Relaxed structures: P63mc ZnO(10-10) on Pmc21 InGaN2(010) [wurtzite (10-10)]

1 cell of ZnO(10-10) on 1 of InGaN2(010), with [1-210] along [100]; the film is strained by +4.8% and +3.4% in the plane and −4.3% along its normal. The learned potential PET-MAD placed the film on the substrate, for up to three pairs of terminations. DFT then relaxed up to 6 Å on each side of the interface, with the rest of the substrate held and the rest of the film rigid, and the same atoms of each slab alone.

The interface (8 Ga, 8 In, 16 N, 16 O and 16 Zn atoms), relaxed in r2SCAN+rVV10:
64
Lattice="3.3411 0 0 0 5.4497 0 0 0 56" pbc="T T F"
N 0.001 3.218 6.665
In 3.34 5.247 6.891
Ga 1.672 2.714 7.503
N 1.669 0.776 7.705
N 1.67 3.503 9.357
Ga 1.671 5.433 9.529
N 0 0.567 10.381
In 0 2.741 10.426
N 0 3.278 12.528
In 0 5.449 12.462
Ga 1.671 2.717 13.437
N 1.671 0.774 13.536
N 1.671 3.499 15.214
Ga 1.671 5.442 15.312
N 0 0.553 16.221
In 0 2.724 16.287
In 0 5.449 18.311
N 0 3.278 18.377
Ga 1.671 2.717 19.286
N 1.671 0.774 19.384
N 1.671 3.499 21.062
Ga 1.671 5.442 21.161
N 0 0.553 22.07
In 0 2.724 22.136
In 0.003 0.005 24.161
N 0.003 3.284 24.219
Ga 1.674 2.721 25.112
N 1.673 0.781 25.228
N 1.675 3.509 26.891
Ga 1.675 0.003 27.018
N 0.004 0.544 27.908
In 0.004 2.684 27.899
Zn 0.006 5.429 29.805
O 0.007 3.37 29.925
O 1.677 0.648 30.712
Zn 1.677 2.64 30.773
O 1.679 3.379 32.599
Zn 1.679 5.385 32.553
O 0.008 0.654 33.38
Zn 0.009 2.655 33.412
Zn 0.008 5.398 35.233
O 0.009 3.381 35.255
O 1.68 0.657 36.056
Zn 1.679 2.672 36.078
O 1.68 3.381 37.934
Zn 1.679 5.398 37.911
O 0.009 0.657 38.735
Zn 0.009 2.672 38.756
O 0.009 3.381 40.613
Zn 0.008 5.398 40.59
O 1.68 0.657 41.414
Zn 1.679 2.672 41.435
O 1.68 3.381 43.292
Zn 1.679 5.398 43.269
O 0.009 0.657 44.093
Zn 0.009 2.672 44.114
O 0.009 3.391 45.971
Zn 0.009 5.412 45.966
O 1.68 0.662 46.748
Zn 1.68 2.65 46.721
O 1.677 3.372 48.648
Zn 1.677 5.394 48.706
Zn 0.006 2.495 49.104
O 0.007 0.65 49.339

The slab of Pmc21 InGaN2(010) [wurtzite (10-10)] alone (8 Ga, 8 In and 16 N atoms), relaxed in r2SCAN+rVV10:
32
Lattice="3.3411 0 0 0 5.4497 0 0 0 34.56" pbc="T T F"
N 0.001 3.218 6.644
In 3.34 5.247 6.87
Ga 1.672 2.714 7.483
N 1.669 0.776 7.685
N 1.67 3.503 9.336
Ga 1.671 5.433 9.508
N 0 0.567 10.36
In 0 2.741 10.405
In 0 5.449 12.442
N 0 3.278 12.508
Ga 1.671 2.717 13.417
N 1.671 0.774 13.515
N 1.671 3.499 15.193
Ga 1.671 5.442 15.292
N 0 0.553 16.201
In 0 2.724 16.267
In 0 5.449 18.29
N 0 3.278 18.356
Ga 1.671 2.717 19.265
N 1.671 0.774 19.364
N 1.671 3.499 21.042
Ga 1.671 5.442 21.14
N 0 0.553 22.049
In 0 2.724 22.115
In 0 0.015 24.154
N 0 3.291 24.201
Ga 1.671 2.708 25.065
N 1.671 0.777 25.215
N 1.671 3.509 26.879
Ga 1.671 0.001 27.073
In 0.001 2.553 27.728
N 0 0.51 27.896

The strained slab of P63mc ZnO(10-10) alone (16 O and 16 Zn atoms), relaxed in r2SCAN+rVV10:
32
Lattice="3.3411 0 0 0 5.4497 0 0 0 33.6" pbc="T T F"
O 0.012 3.387 7.132
Zn 0.009 5.232 7.374
O 1.68 0.661 7.83
Zn 1.682 2.68 7.767
O 1.682 3.397 9.723
Zn 1.681 5.383 9.755
O 0.011 0.677 10.506
Zn 0.012 2.696 10.509
O 0.013 3.39 12.384
Zn 0.013 5.407 12.362
O 1.684 0.666 13.185
Zn 1.684 2.681 13.206
Zn 1.683 5.407 15.04
O 1.684 3.39 15.063
O 0.013 0.666 15.864
Zn 0.013 2.681 15.885
O 0.013 3.39 17.742
Zn 0.013 5.407 17.719
O 1.684 0.666 18.543
Zn 1.684 2.681 18.564
O 1.684 3.39 20.42
Zn 1.683 5.407 20.398
O 0.013 0.666 21.221
Zn 0.013 2.681 21.242
O 0.014 3.4 23.1
Zn 0.013 5.42 23.095
Zn 1.684 2.659 23.85
O 1.684 0.671 23.877
O 1.682 3.381 25.777
Zn 1.682 5.403 25.835
Zn 0.011 2.504 26.233
O 0.011 0.658 26.468

The interface (8 Ga, 8 In, 16 N, 16 O and 16 Zn atoms), relaxed in r2SCAN+rVV10:
64
Lattice="3.3411 0 0 0 5.4497 0 0 0 56" pbc="T T F"
N 1.67 3.511 6.576
Ga 1.668 5.277 6.942
N 3.338 0.595 7.525
In 0.001 2.744 7.523
N 3.34 3.261 9.687
In 3.338 5.421 9.677
Ga 1.67 2.728 10.589
N 1.668 0.78 10.7
N 1.671 3.499 12.378
Ga 1.671 5.442 12.477
N 0 0.553 13.386
In 0 2.724 13.452
N 0 3.278 15.541
In 0 5.449 15.475
N 1.671 0.774 16.549
Ga 1.671 2.717 16.45
N 1.671 3.499 18.227
Ga 1.671 5.442 18.325
N 0 0.553 19.234
In 0 2.724 19.3
In 0 5.449 21.324
N 0 3.278 21.39
Ga 1.671 2.717 22.299
N 1.671 0.774 22.397
N 1.671 3.498 24.08
Ga 1.671 5.443 24.166
N 0.001 0.553 25.056
In 0.001 2.717 25.147
In 0.001 0 27.145
N 0.001 3.287 27.258
Ga 1.672 2.675 28.099
N 1.672 0.773 28.164
O 1.672 3.354 29.913
Zn 1.672 5.434 29.956
Zn 0.002 2.626 30.801
O 0.002 0.631 30.856
O 0.002 3.338 32.65
Zn 0.002 5.347 32.672
O 1.673 0.616 33.486
Zn 1.673 2.617 33.484
O 1.673 3.326 35.343
Zn 1.673 5.342 35.321
O 0.003 0.601 36.144
Zn 0.002 2.617 36.165
O 0.003 3.326 38.022
Zn 0.002 5.342 37.999
O 1.673 0.601 38.823
Zn 1.673 2.617 38.844
O 1.673 3.326 40.701
Zn 1.673 5.342 40.678
O 0.003 0.601 41.502
Zn 0.002 2.617 41.523
O 0.003 3.326 43.38
Zn 0.002 5.342 43.357
O 1.673 0.601 44.18
Zn 1.673 2.617 44.202
O 1.674 3.336 46.059
Zn 1.673 5.356 46.054
O 0.003 0.607 46.837
Zn 0.003 2.594 46.809
O 0 3.317 48.736
Zn 0.001 5.339 48.794
Zn 1.67 2.44 49.192
O 1.671 0.594 49.427

The slab of Pmc21 InGaN2(010) [wurtzite (10-10)] alone (8 Ga, 8 In and 16 N atoms), relaxed in r2SCAN+rVV10:
32
Lattice="3.3411 0 0 0 5.4497 0 0 0 35.84" pbc="T T F"
N 1.67 3.511 7.107
Ga 1.668 5.277 7.473
N 3.338 0.595 8.056
In 0.001 2.744 8.055
N 3.34 3.261 10.218
In 3.338 5.421 10.208
Ga 1.67 2.728 11.12
N 1.668 0.78 11.231
N 1.671 3.499 12.909
Ga 1.671 5.442 13.008
N 0 0.553 13.917
In 0 2.724 13.983
In 0 5.449 16.007
N 0 3.278 16.073
Ga 1.671 2.717 16.981
N 1.671 0.774 17.08
N 1.671 3.499 18.758
Ga 1.671 5.442 18.857
N 0 0.553 19.765
In 0 2.724 19.831
N 0 3.278 21.921
In 0 5.449 21.855
Ga 1.671 2.717 22.83
N 1.671 0.774 22.929
N 1.671 3.508 24.604
Ga 1.671 0.007 24.721
N 0 0.545 25.616
In 0 2.7 25.629
In 0 0.014 27.79
N 0 3.318 27.773
Ga 1.671 2.546 28.36
N 1.671 0.784 28.739
